Relaxed structures: IrLa on amorphous SiO2

The learned potential PET-MAD made the oxide and the electrode by melting and quenching. DFT then relaxed the atoms toward forces of 0.1 eV/Å.

A periodic stack of oxide and electrode (Ir24La23O68Si34), relaxed in r2SCAN:
149
Lattice="10.5 0 0 0 10.5 0 0 0 25.7307" pbc="T T T"
Si 1.329 7.387 0.075
O 0.918 5.817 0.214
O 7.9 9.034 0.246
O 7.432 3.374 0.311
O 5.518 7.782 0.275
Si 4.144 8.656 0.457
Si 1.937 2.538 0.614
O 5.52 1.597 1.008
Si 6.898 8.08 1.078
O 0.8 8.285 1.315
O 1.088 1.449 1.461
Si 6.9 2.334 1.464
O 7.721 6.714 1.488
O 2.631 3.566 1.654
O 8.035 1.196 1.775
O 3.918 8.993 2.034
O 6.417 8.659 2.533
O 9.561 9.548 2.723
Si 0.563 8.852 2.817
O 6.521 3.11 2.858
Si 8.775 0.462 3.035
Si 0.981 1.209 3.048
Si 7.87 6.361 3.047
Si 2.617 3.677 3.263
Si 4.948 8.816 3.285
O 1.452 10.162 3.339
O 9.972 1.448 3.545
O 1.718 4.967 3.616
O 8.796 5.073 3.575
O 1.959 2.257 3.831
O 4.115 3.689 3.838
O 6.441 6.192 3.806
O 1.058 7.625 3.781
O 8.752 7.378 4.034
O 7.71 0.324 4.214
Si 5.616 3.202 4.212
O 5.14 10.121 4.217
O 4.313 7.749 4.279
Si 1.497 6.26 4.588
Si 9.155 6.019 4.905
O 5.617 1.821 5.046
Si 6.34 0.342 5.075
O 6.153 4.193 5.367
Si 6.42 5.781 5.399
O 0.136 5.958 5.498
O 2.77 6.259 5.54
Si 3.883 7.477 5.914
La 2.959 0.603 6.013
O 7.966 5.902 6.024
O 5.354 6.579 6.292
O 6.631 10.351 6.544
Ir 3.057 8.957 7.427
La 10.447 8.582 7.749
Ir 1.223 0.46 8.11
La 8.434 1.147 8.076
La 6.007 8.8 8.584
La 5.628 4.343 9.121
La 2.18 2.917 9.241
Ir 3.506 10.489 9.59
La 2.786 7.278 9.71
La 9.39 5.099 9.909
Ir 8.383 9.581 9.896
Ir 5.833 0.79 10.074
Ir 10.148 2.222 10.114
Ir 7.481 2.766 10.303
Ir 10.324 7.836 10.394
Ir 5.341 6.612 10.906
Ir 3.541 4.565 11.098
La 1.085 10.365 11.077
Ir 1.2 5.644 11.36
La 7.682 7.723 12.239
La 8.139 0.791 12.347
La 4.383 2.011 12.297
La 4.644 9.213 12.394
La 0.698 3.12 12.693
La 6.816 4.484 12.766
Ir 9.432 5.473 12.946
La 0.441 7.845 13.509
La 3.459 5.798 13.803
Ir 2.238 0.533 14.084
Ir 6.503 10.439 14.357
Ir 10.151 0.255 14.526
Ir 6.13 2.488 14.817
Ir 5.955 7.773 14.765
Ir 2.93 8.738 14.903
Ir 3.51 2.917 15.015
Ir 8.492 8.845 14.976
Ir 10.476 4.669 15.222
Ir 0.979 2.308 15.458
Ir 5.389 4.839 15.554
La 8.283 6.198 15.893
Ir 1.55 6.52 15.948
La 8.522 2.044 15.991
La 4.438 0.344 16.126
La 0.824 9.14 16.759
La 4.58 7.081 17.133
La 2.379 4.123 17.222
O 2.213 10.369 18.944
Si 3.496 9.209 19.304
O 6.956 0.6 19.602
O 4.841 6.891 19.629
O 2.221 2.416 19.696
O 3.654 4.561 19.662
O 9.016 9.273 19.708
O 4.613 10.357 19.88
Si 1.877 0.892 20.157
O 4.853 2.408 20.196
Si 5.58 1.001 20.428
Si 7.655 9.888 20.437
O 0.326 0.649 20.519
Si 3.454 3.172 20.475
Si 4.312 5.789 20.593
O 2.893 8.739 20.84
O 6.604 8.811 21.032
Si 9.9 9.92 20.964
O 2.752 0.697 21.526
O 5.434 5.03 21.602
O 3.037 6.047 21.644
O 8.565 0.036 21.665
O 0.062 8.794 21.906
O 6.177 1.08 21.953
O 2.982 3.466 21.995
Si 3.092 9.698 22.131
Si 5.956 8.591 22.525
O 4.612 9.521 22.698
Si 2.798 4.899 22.775
O 5.438 7.142 22.93
Si 5.472 5.552 23.163
Si 6.633 1.613 23.41
O 7.57 2.934 23.389
O 1.998 9.587 23.357
O 1.336 4.985 23.471
O 7.23 8.8 23.5
Si 0.476 9.014 23.469
O 4.051 5.056 23.83
O 6.723 5.184 24.135
O 5.216 1.846 24.162
O 9.726 9.82 24.16
O 7.456 0.642 24.415
O 0.591 7.715 24.4
Si 8.131 9.688 24.495
Si 7.799 4.033 24.576
O 9.33 4.63 24.586
Si 0.453 4.712 24.821
O 0.91 3.262 25.359
O 4.402 10.068 25.435
Si 4.574 1.181 25.483
O 3.087 1.78 25.546
O 2.912 7.749 25.658

A periodic stack of oxide and electrode (Ir24La23O68Si34), relaxed in r2SCAN:
149
Lattice="10.5 0 0 0 10.5 0 0 0 26.9086" pbc="T T T"
O 4.344 0.717 0.272
O 2.038 6.328 0.274
O 3.397 4.053 0.472
O 5.915 9.24 0.947
O 0.207 8.055 1.099
Si 7.26 8.39 1.134
O 8.483 9.395 1.425
Si 4.912 10.356 1.51
Si 1.182 6.85 1.562
O 0.212 0.109 1.823
O 2.357 1.86 1.796
Si 3.185 3.282 1.894
O 0.269 5.579 2.037
Si 9.969 9.179 2.017
O 3.65 9.557 2.128
O 7.067 7.348 2.354
O 5.746 0.798 2.536
Si 0.942 1.394 2.495
O 0.092 2.806 2.467
O 4.624 3.113 2.575
O 2.292 4.23 2.85
O 2.087 7.503 2.762
Si 0.673 4.269 2.915
O 4.579 7.267 3.182
Si 3.391 8.374 3.21
O 9.822 8.554 3.516
Si 5.223 1.966 3.554
Si 6.108 7.493 3.668
O 1.162 0.833 3.996
O 3.993 1.276 4.341
O 0.271 4.523 4.425
O 6.323 2.649 4.519
O 6.183 8.882 4.526
O 3.323 9.149 4.642
O 6.596 6.59 4.935
O 8.179 4.516 5.001
Si 9.73 8.272 5.122
Si 3.752 0.061 5.401
Si 9.647 5.032 5.444
Si 0.862 0.395 5.527
O 9.909 6.667 5.515
Si 7.085 3.507 5.698
O 0.302 9.358 5.723
O 8.319 8.648 5.805
Si 6.737 7.974 5.939
O 10.346 1.502 6.078
O 2.34 0.417 6.233
O 4.883 0.185 6.515
O 8.009 2.396 6.521
O 6.155 4.141 6.836
O 9.98 4.146 6.795
Si 9.582 2.454 7.212
La 7.272 0.073 7.519
La 4.636 5.823 7.861
Ir 5.893 8.257 8.01
La 3.583 0.521 8.616
La 0.879 4.61 8.858
La 6.882 3.266 9.257
Ir 9.958 2.017 9.371
Ir 3.768 8.228 9.65
Ir 3.226 3.542 9.69
Ir 5.958 10.469 9.906
La 7.72 7.119 9.97
La 0.929 8.907 10.114
Ir 1.589 1.458 10.535
Ir 9.336 4.233 10.574
Ir 5.484 5.186 10.611
Ir 10.341 6.456 11.374
La 8.334 0.347 11.451
La 2.834 6.066 11.476
La 4.301 2.71 12.006
La 4.505 9.334 12.148
Ir 6.296 7.089 12.389
Ir 2.015 0.307 12.694
La 0.527 3.075 12.717
Ir 8.856 8.194 12.737
Ir 0.998 8.578 12.908
La 7.814 4.834 13.05
Ir 8.638 2.203 14.008
Ir 2.862 4.192 14.028
La 0.878 6.362 14.525
Ir 6.901 8.634 14.468
Ir 2.939 1.538 14.612
La 4.81 6.152 14.717
La 9.595 10.143 14.742
La 6.186 1.139 14.801
Ir 9.58 4.458 15.517
Ir 0.552 2.05 15.594
La 2.608 9.582 15.883
Ir 4.495 2.989 16.204
Ir 6.661 4.479 16.225
La 8.207 6.877 16.346
Ir 5.232 8.584 16.485
Ir 2.999 7.007 16.874
Ir 7.309 10.155 16.931
La 1.964 4.018 16.958
La 8.803 2.346 17.237
La 5.253 0.721 18.066
La 5.075 5.787 18.136
O 0.682 3.489 19.539
O 2.906 2.513 20.568
O 9.001 4.676 20.561
O 6.507 6.081 20.561
O 5.382 1.332 20.689
Si 1.297 2.447 20.731
O 0.814 0.91 20.802
Si 0.107 4.517 20.755
O 0.631 8.668 20.868
O 5.048 4.011 21.118
O 0.719 5.985 21.106
Si 4.364 2.565 21.228
Si 8.018 5.797 21.229
O 8.903 7.134 21.383
Si 0.018 7.364 21.63
Si 0.731 10.066 21.724
O 0.665 3.444 21.879
Si 5.786 5.258 21.853
Si 5.398 0.695 22.243
O 4.654 9.77 22.357
O 7.276 5.08 22.536
O 9.846 10.052 22.603
O 4.385 1.928 22.735
O 2.045 9.992 22.688
O 4.711 5.915 22.822
O 6.804 0.736 23.02
O 0.16 7.703 23.24
Si 3.409 9.477 23.396
O 3.347 7.903 23.747
Si 9.737 8.942 23.826
O 0.538 1.885 24.131
O 8.312 8.229 24.11
Si 4.383 6.737 24.197
Si 6.947 0.803 24.662
O 5.786 7.397 24.666
O 3.769 10.255 24.758
O 8.434 1.356 25.024
O 10.188 9.89 25.087
Si 10.035 1.034 25.163
O 5.656 1.648 25.178
Si 7.069 8.25 25.165
O 3.702 5.729 25.267
O 6.715 9.825 25.263
O 2.944 2.074 25.43
Si 1.401 2.541 25.408
Si 4.183 1.062 25.632
O 1.505 4.16 25.605
O 0.333 1.75 26.435
Si 2.66 5.079 26.356
O 7.511 7.668 26.603

A periodic stack of oxide and electrode (Ir24La23O68Si34), relaxed in r2SCAN:
149
Lattice="10.5 0 0 0 10.5 0 0 0 26.2817" pbc="T T T"
Si 2.659 5.667 0.14
O 0.34 2.414 0.33
Si 1.251 9.88 0.295
Si 0.024 7.015 0.637
O 1.127 5.823 0.67
O 0.766 8.429 0.733
O 3.523 4.788 1.215
Si 3.558 3.151 1.323
O 5.942 8.613 1.403
O 1.321 0.332 1.595
Si 0.88 1.882 1.779
O 9.478 6.992 1.851
O 4.844 2.441 1.987
O 2.214 2.721 2.144
O 6.638 0.411 2.504
Si 6.438 9.296 2.799
O 10.198 1.956 2.892
Si 5.79 1.692 3.064
Si 9.017 7.426 3.331
O 7.867 8.59 3.256
O 6.728 2.889 3.668
O 5.267 9.144 3.914
O 8.433 6.054 3.971
O 4.982 1.129 4.335
O 10.338 7.777 4.254
Si 9.979 2.288 4.47
O 10.069 3.912 4.544
O 4.049 4.536 4.575
O 2.887 10.335 4.941
Si 4.546 10.169 5.009
Si 9.079 5.079 5.079
O 0.641 1.457 5.234
O 8.507 1.931 5.201
Si 7.172 2.976 5.221
O 1.945 6.224 5.204
Si 3.478 5.765 5.604
Si 0.598 7.086 5.555
Si 2.121 0.974 5.833
Si 4.186 3.44 5.794
O 7.798 4.37 5.762
O 3.109 2.269 5.862
O 4.455 6.937 5.949
O 5.757 2.929 6.13
O 9.948 5.992 6.111
O 5.01 9.909 6.508
O 0.807 8.164 6.716
O 3.573 4.581 6.859
O 1.758 0.536 7.316
La 9.943 10.472 7.694
La 5.19 7.918 7.931
Si 1.603 7.722 8.337
La 9.19 6.1 8.837
La 6.31 2.413 8.946
La 2.517 4.361 9.136
La 2.901 10.392 9.411
Ir 9.32 3.024 9.631
Ir 0.189 8.962 9.74
Ir 8.083 8.554 9.766
Ir 7.058 4.654 10.146
Ir 8.775 0.673 10.164
Ir 4.794 5.844 10.202
Ir 4.094 1.987 10.817
Ir 0.22 4.443 11.036
Ir 4.452 8.235 10.966
La 1.673 7.155 11.516
La 6.319 10.074 11.505
La 1.385 1.955 11.941
La 7.616 6.604 12.085
La 8.071 2.887 12.381
La 4.275 4.346 12.372
Ir 2.992 9.96 12.498
La 9.828 9.765 12.561
Ir 0.616 4.898 13.409
La 4.539 1.331 13.974
La 4.533 7.916 14.124
Ir 10.035 7.129 14.262
Ir 1.518 8.717 14.318
Ir 8.101 0.626 14.41
Ir 7.791 8.474 14.381
Ir 8.72 4.877 14.462
Ir 6.273 4.383 14.603
Ir 2.286 3.598 14.674
Ir 1.847 0.865 14.911
Ir 5.945 9.933 15.609
La 10.258 2.844 15.71
Ir 4.267 4.221 16.088
La 1.613 6.434 16.135
Ir 3.276 9.511 16.172
La 9.969 9.849 16.182
La 7.169 6.46 16.329
La 7.003 2.076 16.467
Ir 4.269 6.779 16.979
La 3.034 1.667 17.392
O 9.191 1.319 17.626
La 5.184 9.202 18.209
Ir 5.341 3.197 18.356
Si 9.297 1.485 19.217
La 4.196 5.3 19.259
O 10.006 2.982 19.395
O 10.361 0.319 19.763
O 7.899 1.454 20.012
O 0.145 8.064 19.979
Si 6.273 2.006 20.125
O 0.663 5.314 20.141
O 5.53 0.413 20.346
Si 10.361 3.934 20.629
Si 10.479 9.53 20.742
Si 0.661 6.79 20.869
O 2.193 7.15 21.338
O 9.09 4.46 21.519
O 3.945 9.12 21.463
O 9.086 9.474 21.53
O 0.767 3.039 21.647
O 1.3 9.583 21.728
Si 5.192 10.142 21.731
O 6.25 2.508 21.763
Si 2.548 8.578 22.089
O 10.211 6.698 22.182
O 6.489 9.25 22.162
Si 8.005 9.482 22.704
Si 9.488 5.379 22.815
O 4.748 0.708 22.873
Si 5.494 2.154 23.137
Si 0.669 3.09 23.271
O 8.056 0.376 23.499
O 4.497 3.352 23.591
O 0.129 4.578 23.649
O 8.236 5.781 23.747
O 2.738 8.304 23.673
O 8.415 8.353 23.755
O 2.085 2.675 23.866
O 10.153 2.061 23.961
O 6.333 1.94 24.516
Si 3.282 3.39 24.653
Si 8.335 7.09 24.723
Si 7.424 0.836 24.921
O 2.808 4.896 24.998
O 4.958 8.658 25.101
Si 3.373 8.444 25.167
O 0.202 0.028 25.523
Si 10.08 1.526 25.481
O 9.71 6.906 25.535
O 7.101 7.325 25.731
O 6.961 10.043 25.755
O 8.523 1.532 25.867
O 2.699 9.726 25.881
O 3.542 2.62 26.057
O 3.19 7.151 26.117
Si 6.231 8.654 26.095

A periodic stack of oxide and electrode (Ir24La23O68Si34), relaxed in r2SCAN:
149
Lattice="10.5 0 0 0 10.5 0 0 0 25.9252" pbc="T T T"
Si 1.601 2.812 0.104
Si 7.516 4.559 0.383
O 3.601 9.312 0.431
O 6.209 5.5 0.481
O 0.179 3.326 0.711
Si 4.722 5.934 0.956
O 8.791 5.211 1.132
O 7.247 3.156 1.152
O 2.686 2.768 1.28
O 8.505 9.534 1.256
O 0.801 5.784 1.487
Si 10.21 4.598 1.588
O 4.681 7.334 1.79
Si 3.586 8.528 1.868
O 4.157 4.822 1.977
O 2.11 7.944 2.132
O 5.069 2.375 2.293
Si 3.745 3.315 2.357
Si 6.596 2.802 2.571
Si 0.919 6.986 2.569
O 10.008 7.789 2.646
Si 9.301 9.251 2.623
O 10.435 10.34 2.936
O 3.879 9.513 3.106
O 10.131 4.189 3.175
O 7.531 1.706 3.339
O 6.551 4.097 3.6
O 8.15 9.455 3.783
O 3.143 3.349 3.855
O 7.454 6.952 3.863
O 1.19 6.195 3.982
O 1.525 1.369 4.187
Si 0.386 0.242 4.463
O 4.974 0.906 4.515
Si 0.275 4.939 4.466
Si 7.216 8.431 4.576
Si 4.412 9.874 4.578
Si 8.196 1.655 4.824
Si 2.177 2.628 4.944
O 5.719 8.897 4.855
O 9.659 1.166 5.058
Si 6.791 3.996 5.193
Si 8.133 6.396 5.244
O 9.552 5.659 5.307
O 8.192 3.194 5.411
O 1.083 3.841 5.361
O 0.595 9.554 5.464
O 3.413 9.878 5.839
O 7.163 0.928 5.878
Si 5.615 1.494 5.865
O 5.629 3.127 5.907
O 7.004 5.417 5.923
O 7.964 7.867 5.998
O 2.913 2.055 6.251
Si 3.187 0.543 7.118
O 4.933 0.936 7.194
La 0.418 9.243 7.886
La 9.275 2.805 8.195
La 1.538 5.375 8.571
La 7.649 6.275 8.621
La 6.664 10.042 8.651
La 4.825 2.969 9.107
Ir 2.37 0.638 9.198
Ir 10.151 0.799 9.66
Ir 1.322 2.906 9.97
Ir 9.872 5.007 10.105
Ir 9.88 7.682 10.142
Ir 7.505 1.345 10.307
Ir 7.471 3.977 10.298
La 3.963 7.908 10.438
Ir 4.617 0.704 10.461
Ir 7.045 8.039 10.55
Ir 3.42 4.837 10.665
Ir 5.758 5.718 11.05
Ir 8.758 9.789 11.299
La 1.213 9.708 11.639
La 9.725 2.554 12.064
La 1.418 5.904 12.08
La 2.916 2.411 12.353
La 8.365 6.67 12.626
La 5.804 9.866 12.668
La 6.329 2.983 12.799
Ir 3.021 8.389 13.306
Ir 8.888 10.3 13.707
La 4.954 6.171 13.867
Ir 2.688 0.431 14.341
Ir 0.361 1.209 14.579
Ir 8.398 2.629 14.792
Ir 4.781 1.646 14.924
Ir 7.71 5.16 14.94
Ir 7.162 8.268 14.891
Ir 2.278 6.269 14.988
La 0.462 8.526 15.055
Ir 6.903 0.373 15.167
La 0.26 4.219 15.405
La 4.261 9.041 16.025
La 6.019 3.555 16.681
La 9.147 0.682 16.833
Ir 3.203 4.597 16.802
La 2.454 1.692 17.089
La 7.785 6.922 17.068
Ir 1.67 9.431 17.376
La 1.817 6.803 18.034
O 6.654 5.293 18.387
Si 3.424 4.144 18.992
O 2.384 2.806 19.645
Si 6.35 4.785 19.862
O 4.843 4.157 19.951
O 2.24 5.15 19.989
O 7.537 3.64 20.15
O 10.293 3.835 20.209
Si 1.423 3.822 20.502
O 9.165 1.568 20.78
Si 8.921 3.19 20.846
O 0.077 9.752 20.875
O 6.504 6.011 20.957
O 8.605 7.666 20.966
Si 9.863 0.486 21.747
Si 9.668 8.644 21.698
Si 7.432 6.939 21.877
O 1.519 3.558 22.104
O 8.733 3.509 22.415
O 8.861 9.885 22.467
O 0.035 7.748 22.737
O 6.661 8.145 22.652
O 0.245 1.161 22.94
O 8.173 6.047 22.994
O 2.447 5.67 23.244
Si 1.433 4.424 23.45
Si 8.827 4.672 23.514
O 10.407 4.874 23.798
O 4.977 9.973 23.912
O 3.295 8.021 23.967
Si 6.317 8.989 23.985
Si 0.348 8.123 24.292
O 1.101 9.558 24.28
Si 0.504 0.542 24.435
Si 2.713 6.626 24.505
O 7.414 9.851 24.749
O 2.022 3.745 24.79
O 7.966 4.228 24.801
Si 4.233 8.914 24.919
O 1.241 7.035 25.062
O 5.616 8.016 25.118
O 9.472 8.286 25.119
O 9.631 0.465 25.279
O 1.52 1.358 25.356
O 3.673 6.019 25.645
Si 8.746 9.659 25.596

A periodic stack of oxide and electrode (Ir24La23O68Si34), relaxed in r2SCAN:
149
Lattice="10.5 0 0 0 10.5 0 0 0 26.3185" pbc="T T T"
Si 0.833 6.43 0.308
O 1.505 2.136 0.355
Si 0.556 3.465 0.469
O 7.426 10.018 0.782
O 1.019 4.933 0.93
O 4.858 8.363 0.851
O 0.914 10.148 1.111
Si 5.541 5.416 1.194
O 6.804 6.477 1.447
O 9.903 3.022 1.542
O 0.559 7.53 1.476
O 4.139 6.081 1.689
Si 4.154 7.682 2.127
Si 1.19 8.887 2.117
O 6.174 4.364 2.315
O 2.739 8.445 2.393
Si 7.504 10.052 2.409
O 8.866 5.159 2.532
O 8.912 0.33 2.73
Si 7.319 5.508 2.672
Si 9.64 3.814 2.914
O 6.11 0.178 3.024
O 7.586 8.621 3.195
O 5.065 7.809 3.453
O 0.483 9.416 3.509
O 0.573 4.147 3.598
O 0.834 1.53 3.707
Si 10.179 0.324 3.764
O 8.767 2.961 3.993
O 7.08 6.193 4.099
Si 6.562 7.735 4.115
O 4.191 1.478 4.43
Si 5.418 0.422 4.486
Si 1.147 2.943 4.511
O 2.629 3.375 4.947
O 9.461 0.678 5.211
O 6.624 1.092 5.345
Si 9.14 2.275 5.435
O 4.803 9.74 5.403
Si 3.763 2.432 5.685
O 6.573 8.078 5.685
O 0.131 2.902 5.836
O 5.225 3.18 6.108
Si 6.493 2.165 6.544
O 8.044 2.764 6.526
Si 5.324 8.708 6.636
O 3.065 1.911 7.017
La 4.812 5.448 7.747
O 6.23 1.566 7.981
La 1.133 3.441 8.288
La 1.84 7.917 8.592
Ir 4.736 8.396 8.724
La 4.156 1.152 9.154
Ir 2.563 4.986 9.571
La 7.552 2.527 9.815
La 7.639 6.477 9.907
Ir 5.138 4.246 10.052
Ir 0.429 6.265 10.237
Ir 3.975 9.432 10.872
La 10.43 0.27 11.189
Ir 1.495 8.535 11.3
La 4.059 6.709 11.7
Ir 9.307 7.68 11.662
Ir 5.297 1.491 11.768
Ir 6.817 4.351 12.027
La 6.76 9.521 12.25
La 3.057 3.472 12.331
Ir 8.157 1.715 12.358
La 9.712 4.434 12.381
Ir 7.331 6.749 13.077
Ir 0.947 2.054 13.412
La 2.868 10.41 13.425
La 0.304 7.574 13.992
Ir 5.504 5.202 14.072
La 6.153 2.234 14.484
Ir 2.983 5.399 14.569
La 9.467 0.634 14.866
Ir 0.585 4.799 14.881
Ir 7.753 8.124 15.132
La 4.854 7.676 15.586
La 7.808 5.387 16.134
Ir 1.414 9.601 16.131
Ir 3.841 10.396 16.121
La 2.14 2.457 16.275
Ir 4.579 4.249 16.291
Ir 9.64 3.287 16.352
Ir 6.678 10.102 16.548
Ir 9.508 9.098 16.782
La 1.395 6.754 17.14
Ir 5.178 1.968 17.198
La 7.888 1.708 18.08
Si 10.29 3.931 18.467
Ir 3.889 7.531 18.461
La 7.633 8.281 18.499
O 0.293 5.453 18.624
O 7.305 5.661 18.734
La 4.315 10.204 18.794
La 4.832 5.065 18.906
O 1.028 2.935 19.178
O 9.052 3.836 19.693
Si 8.033 5.056 20.044
Si 2.318 7.247 20.247
O 2.26 0.924 20.628
Si 1.19 2.209 20.607
O 10.244 1.36 20.8
O 8.711 6.338 20.799
O 9.34 8.904 20.777
O 2.945 5.764 20.932
O 6.799 4.38 20.964
O 0.793 7.107 21.035
O 2.721 8.771 20.988
Si 9.779 7.403 21.433
Si 9.757 10.394 21.421
Si 2.154 10.116 21.639
O 1.797 3.361 21.682
O 4.391 3.843 21.944
Si 2.893 4.575 22.031
O 8.361 0.218 22.173
Si 6.002 3.679 22.217
O 0.621 9.975 22.195
O 6.481 2.116 22.436
O 9.488 7.341 23.045
O 3.009 10.461 22.968
Si 7.708 1.31 23.161
O 8.89 2.366 23.536
O 2.68 5.394 23.467
O 6.355 4.452 23.566
O 2.105 8.133 23.826
Si 2.47 9.676 24.279
Si 2.823 6.755 24.368
O 7.358 0.573 24.573
Si 9.019 7.213 24.596
O 4.371 7.164 24.681
O 7.779 6.173 24.81
O 1.262 0.03 24.918
Si 6.963 4.785 25.009
O 6.197 8.888 25.023
Si 9.157 2.66 25.103
O 8.716 8.733 25.123
O 10.416 3.654 25.303
O 3.659 9.632 25.355
O 10.178 6.585 25.527
Si 7.481 9.721 25.502
O 7.849 3.527 25.589
Si 4.769 8.477 25.569
O 9.676 1.263 25.862
O 2.236 6.613 25.867
O 5.661 4.911 25.996
Si 0.711 0.748 26.249

A periodic stack of oxide and electrode (Ir24La23O68Si34), relaxed in r2SCAN:
149
Lattice="10.5 0 0 0 10.5 0 0 0 24.7449" pbc="T T T"
Si 5.897 4.97 0.239
O 8.261 2.709 0.254
O 4.729 9.578 0.282
Si 3.102 5.977 0.444
O 7.268 9.992 0.459
O 2.229 4.605 0.552
Si 3.441 0.039 0.661
Si 10.066 7.209 0.792
O 8.448 7.287 0.841
O 4.595 5.623 0.863
O 10.414 5.634 0.911
O 0.21 2.954 1.137
O 2.277 9.563 1.2
Si 0.866 4.428 1.411
O 7.052 5.006 1.383
Si 9.212 2.441 1.532
O 2.579 6.984 1.575
O 3.608 1.161 1.819
Si 7.6 0.111 1.935
O 9.085 0.841 1.902
Si 7.626 6.417 1.932
O 0.286 8.079 1.968
Si 1.889 8.317 2.141
O 6.65 1.356 2.339
O 6.342 7.254 2.443
O 8.724 3.41 2.735
O 4.924 3.182 2.953
O 1.097 4.547 3.013
O 8.711 6.305 3.132
O 7.381 9.523 3.143
Si 3.755 2.007 3.205
Si 6.053 2.152 3.617
Si 6.459 8.271 3.688
O 2.347 8.563 3.682
O 2.299 2.383 3.811
O 4.988 8.646 4.21
O 4.816 1.234 4.259
Si 8.684 3.487 4.35
Si 1.26 3.574 4.309
O 7.274 2.605 4.637
O 10.234 3.054 4.748
Si 8.574 6.495 4.744
Si 3.525 8.215 4.817
O 7.262 7.509 4.905
O 8.334 4.886 5.135
O 3.409 6.64 5.159
O 1.914 4.377 5.547
O 9.755 7.108 5.609
Si 3.51 5.072 5.832
O 3.177 9.102 6.116
La 0.758 9.054 6.408
La 5.786 3.78 7.505
La 7.077 9.658 7.554
La 9.585 6.319 8.057
La 3.417 0.071 8.262
Ir 0.714 0.401 8.272
La 1.821 3.501 8.479
La 3.884 6.769 8.76
Ir 5.996 1.592 9.102
Ir 9.346 9.142 9.072
La 8.824 2.255 9.235
Ir 7.29 5.442 9.175
Ir 1.35 8.263 9.306
Ir 6.975 7.975 9.532
Ir 3.816 2.717 10.013
Ir 1.192 5.804 10.125
Ir 9.364 4.64 10.763
Ir 3.497 5.064 11.147
La 6.681 0.017 11.24
La 0.735 0.42 11.21
Ir 5.316 6.974 11.288
Ir 1.046 3.266 11.472
La 6.448 4.102 11.526
La 9.079 7.509 11.613
La 3.097 8.458 11.835
Ir 9.091 2.347 12.195
La 3.599 2.522 12.968
La 1.127 5.47 13.111
Ir 8.641 10.076 13.49
Ir 4.161 5.809 13.605
Ir 0.688 9.389 13.712
Ir 7.325 2.046 13.976
Ir 5.556 0.244 14.061
La 6.052 7.893 14.06
Ir 3.064 10.308 14.163
La 0.266 1.861 14.452
Ir 9.357 7.695 14.64
Ir 5.665 3.903 14.748
La 8.369 4.813 14.868
La 2.237 7.752 15.393
Ir 2.985 4.351 15.516
Ir 0.575 5.15 15.795
La 7.855 10.336 16.159
La 4.475 1.613 16.38
Ir 7.353 7.618 16.804
La 5.127 5.546 16.904
La 9.775 6.734 17.595
O 6.36 0.874 17.852
O 8.663 1.649 18.801
Si 6.461 8.084 18.939
Si 7.044 1.421 19.178
O 1.01 1.684 19.177
O 5.701 6.605 19.331
O 3.709 2.3 19.463
O 6.298 2.832 19.594
Si 9.963 1.818 19.749
O 0.562 5.667 19.81
O 5.351 9.133 19.823
Si 2.277 1.984 20.183
Si 4.886 3.061 20.343
O 7.52 8.388 20.313
O 9.833 3.319 20.422
O 4.567 4.64 20.426
O 6.982 0.53 20.547
O 9.902 0.643 20.841
Si 0.551 4.3 20.811
Si 5.503 5.927 20.767
O 1.873 3.384 20.915
Si 6.496 9.518 20.947
Si 0.874 6.596 21.171
O 2.411 6.999 21.172
O 2.57 0.824 21.265
O 6.919 5.384 21.353
O 10.486 7.898 21.446
O 4.853 6.962 21.832
O 4.805 2.493 21.861
O 0.553 5.284 22.126
Si 9.982 0.433 22.428
Si 3.412 7.455 22.359
O 3.225 9.056 22.526
O 7.272 2.539 22.557
O 6.209 9.489 22.604
Si 2.464 10.482 22.648
O 8.377 7.131 22.686
Si 7.656 5.722 22.754
Si 9.573 8.165 22.781
O 9.001 9.691 22.796
O 0.887 10.322 22.898
O 9.752 1.907 23.072
Si 5.773 2.459 23.149
O 8.704 4.536 23.158
Si 8.557 2.944 23.433
O 3.044 6.668 23.724
O 6.486 5.929 23.835
O 2.995 0.723 23.989
O 5.671 1.127 23.989
O 10.479 7.822 24.088
Si 6.021 10.072 24.135
O 5.481 3.608 24.238
